Relaxed surfaces of KRb3B4F16 (Pm)

Miller indices refer to the conventional cell with roughly a = 9.0 Å, b = 5.5 Å, c = 7.2 Å, beta = 90.1°. A slab's termination, or an adsorbate's site, needn't be the most stable one. Unless it was free, the lattice is the bulk crystal's, which may come from another functional.

A (210) slab (12 B, 48 F, 3 K and 9 Rb atoms), relaxed in r2SCAN with the first 24 atoms held:
72
Lattice="7.1679 0 0 0.0637 14.186 0 0 0 25.6261" pbc="T T F"
F 4.491 5.191 11.42
F 6.516 12.291 11.429
F 5.862 6.982 11.825
F 5.091 14.05 11.789
F 3.131 2.457 12.423
Rb 6.058 2.475 12.445
B 5.045 5.998 12.415
F 0.523 9.494 12.354
Rb 4.821 9.559 12.433
F 2.242 10.998 12.388
B 5.908 13.081 12.403
F 1.46 4.017 12.527
F 4.044 6.613 13.173
B 1.426 10.167 13.184
F 5.091 12.28 13.225
F 6.862 13.726 13.198
Rb 2.535 13.767 13.249
B 2.281 3.161 13.29
F 5.862 5.217 13.257
K 1.199 6.685 13.263
F 2.242 9.217 13.832
F 1.46 2.238 13.97
F 0.762 10.939 14.135
F 3.013 3.903 14.206
F 4.735 9.35 7.911
F 6.319 2.3 7.984
F 4.948 4.129 8.266
F 6.001 11.242 8.268
B 5.15 10.283 8.841
F 2.356 0.981 8.933
B 5.779 3.187 8.891
F 0.699 13.638 8.946
Rb 5.069 13.878 8.933
F 3.001 6.64 8.969
Rb 5.839 6.821 8.99
F 1.325 8.215 9.041
F 4.052 10.942 9.426
F 6.79 3.879 9.589
B 1.539 0.171 9.731
F 4.999 2.461 9.832
Rb 2.446 3.786 9.786
B 2.167 7.393 9.802
K 1.227 10.884 9.823
F 5.885 9.616 9.859
F 2.424 13.422 10.408
F 1.363 6.494 10.545
F 0.861 0.962 10.67
F 2.927 8.176 10.677
F 6.346 8.132 15.028
F 4.591 0.949 15.05
F 5.984 2.753 15.345
F 4.857 9.864 15.295
F 0.524 5.197 15.753
F 2.264 6.688 15.774
F 1.413 13.862 15.844
Rb 4.845 5.388 15.928
Rb 6.035 12.512 15.92
B 5.161 1.81 16.003
B 5.686 8.935 15.967
F 3.187 12.419 16.049
K 1.461 2.331 16.621
B 1.426 5.88 16.591
F 4.161 2.497 16.695
Rb 2.216 9.458 16.659
F 6.606 9.654 16.736
F 4.874 8.143 16.79
B 2.198 13.119 16.77
F 5.967 1.079 16.884
F 2.223 4.931 17.25
F 1.368 12.18 17.4
F 0.755 6.689 17.485
F 2.761 13.998 17.671

A (001) slab (8 B, 32 F, 2 K and 6 Rb atoms), relaxed in r2SCAN with the first 20 atoms held:
48
Lattice="5.5093 0 0 0 8.9352 0 0 0 29.3833" pbc="T T F"
Rb 2.755 6.057 12.247
F 1.14 3.727 12.5
F 4.369 3.727 12.5
B 0 8.312 12.487
B 0 3.854 13.319
F 1.136 8.144 13.303
F 4.373 8.144 13.303
Rb 2.755 1.565 13.516
F 0 5.104 13.936
F 0 2.824 14.266
F 2.755 6.139 15.118
F 2.755 3.844 15.341
K 0 7.197 15.802
B 2.755 5.064 16.013
F 1.609 0.512 16.078
F 3.9 0.512 16.078
F 1.608 5.153 16.83
F 3.901 5.153 16.83
B 2.755 0.452 16.899
Rb 0 2.738 17.106
F 2.755 6.2 7.927
F 2.755 3.908 8.217
B 2.755 5.142 8.834
K 0 7.323 8.848
F 1.602 0.545 8.895
F 3.907 0.545 8.895
B 2.755 0.505 9.696
F 1.602 5.255 9.66
F 3.907 5.255 9.66
Rb 0 2.787 9.871
F 2.755 8.256 10.441
F 2.755 1.618 10.556
F 0 7.323 11.494
F 0 0.65 11.922
F 2.755 8.206 17.625
F 2.755 1.566 17.754
F 0 7.286 18.646
F 0 0.616 19.067
Rb 2.755 6.013 19.444
B 0 8.271 19.644
F 1.147 3.621 19.652
F 4.362 3.621 19.652
F 1.146 8.13 20.442
F 4.363 8.13 20.442
B 0 3.779 20.473
Rb 2.755 1.478 20.609
F 0 5.045 21.023
F 0 2.777 21.443

A (211) slab (16 B, 64 F, 4 K and 12 Rb atoms), relaxed in r2SCAN with the first 40 atoms held:
96
Lattice="9.0405 0 0 -2.2752 12.4691 0 0 0 28.8098" pbc="T T F"
K 0.951 7.096 12.199
B 2.809 10.051 12.22
F 0.804 2.376 12.295
F -0.952 11.622 12.558
B 0.13 3.537 12.703
Rb 7.643 0.294 12.756
F 2.283 11.21 12.784
F 5.34 5.076 12.941
F -0.517 9.392 12.86
F 7.821 3.215 12.957
Rb 5.501 7.915 13.029
B 4 4.679 13.117
F 2.758 9.002 13.161
F 3.207 5.804 13.361
B -0.999 10.549 13.47
Rb 3.124 1.152 13.593
F 0.71 4.071 13.845
F 6.699 10.362 13.853
F 3.955 3.819 14.232
F 7.776 6.622 14.21
F -0.242 10.877 14.6
F 5.86 1.434 14.786
F 0.797 7.222 14.989
F 0.204 0.95 15.112
K 6.634 4.049 15.329
B -0.548 7.004 15.35
F 4.212 11.798 15.425
F 4.731 8.576 15.688
B 5.813 0.491 15.833
F -1.074 8.163 15.914
Rb 2.01 9.716 15.886
F 5.166 6.345 15.99
F 4.464 0.168 16.087
F 1.983 2.03 16.071
B 0.643 1.632 16.247
Rb 2.144 4.868 16.159
F -0.6 5.955 16.291
F -0.151 2.757 16.491
B 4.685 7.503 16.6
Rb 6.532 10.574 16.723
F 7.711 0.175 8.078
F 0.808 0.77 8.694
F 3.545 7.653 8.742
F 7.014 6.882 8.929
F 4.033 5.402 8.954
B 8.511 0.626 9.111
K 4.411 10.166 9.206
F 4.653 2.101 9.343
F 8.068 1.843 9.639
B 3.536 6.551 9.594
Rb 1.981 3.348 9.665
F 2.704 12.316 9.72
F -0.274 8.127 9.751
Rb -0.159 10.928 9.948
F 2.219 6.269 10.015
B 7.449 7.696 9.953
F 6.627 8.848 10.072
F 6.211 12.098 10.138
B 4.597 1.069 10.281
Rb 6.336 4.304 10.35
F 3.254 0.953 10.729
F 4.328 6.829 10.722
F 2.109 9.669 11.072
F 7.406 6.975 11.172
F 5.407 1.388 11.379
F 0.174 4.476 11.65
F 4.161 10.27 11.87
F 3.566 3.986 11.984
F 6.386 1.035 16.974
F 3.343 7.309 16.984
F 0.6 0.778 17.372
F 4.36 3.627 17.438
F 5.437 7.83 17.733
F 6.502 4.12 18.071
F 0.356 10.807 18.117
F 3.591 10.329 18.207
F 0.794 8.55 18.267
K 3.394 1.049 18.417
B 5.162 3.994 18.529
F 1.286 5.436 18.798
Rb 7.657 6.592 18.89
B 0.219 9.667 18.94
F 4.761 5.214 19.064
F -1.147 9.404 19.115
F 5.327 11.497 19.144
Rb 7.786 1.827 19.292
F 1.673 3.21 19.258
B 4.006 11.045 19.352
F 5.117 2.976 19.486
F 3.184 12.168 19.539
B 1.259 4.434 19.811
Rb 3.052 7.612 19.79
F 0.863 9.834 20.145
F -0.081 4.306 20.235
F 3.965 10.202 20.456
F 2.071 4.839 20.847

A (10-1) slab (8 B, 32 F, 2 K and 6 Rb atoms), relaxed in r2SCAN with the first 20 atoms held:
48
Lattice="5.5093 0 0 0 11.4948 0 0 0 26.7704" pbc="T T F"
B 0 7.904 11.353
Rb 0 0.666 11.488
F 0 9.248 11.729
F 1.136 7.264 11.886
F 4.373 7.264 11.886
B 2.755 3.166 12.084
F 2.755 4.565 12.054
F 1.608 2.727 12.778
F 3.901 2.727 12.778
K 0 4.966 13.249
Rb 2.755 8.974 13.522
F 1.14 11.297 14.076
F 4.369 11.297 14.076
B 0 10.886 14.795
F 1.609 6.553 14.868
F 3.9 6.553 14.868
F 0 9.49 14.893
Rb 2.755 1.781 15.33
F 2.755 4.617 15.299
B 2.755 5.994 15.472
Rb 2.755 2.018 8.179
F 1.149 4.399 8.387
F 4.36 4.399 8.387
F 0 2.564 9.112
B 0 3.98 9.08
F 1.618 11.193 9.306
F 3.891 11.193 9.306
Rb 2.755 6.429 9.74
F 2.755 9.234 9.715
B 2.755 10.604 9.898
F 0 7.745 9.97
F 0 4.498 10.369
F 2.755 2.634 10.793
F 2.755 10.914 11.276
F 0 3.166 15.546
F 0 11.481 16.053
F 2.755 9.62 16.448
F 2.755 6.353 16.824
B 0 3.353 16.945
Rb 0 7.521 17.081
F 0 4.702 17.25
F 1.132 2.71 17.491
F 4.378 2.71 17.491
F 2.755 0.019 17.764
B 2.755 10.098 17.754
F 1.6 9.662 18.426
F 3.909 9.662 18.426
K 0 0.469 18.512
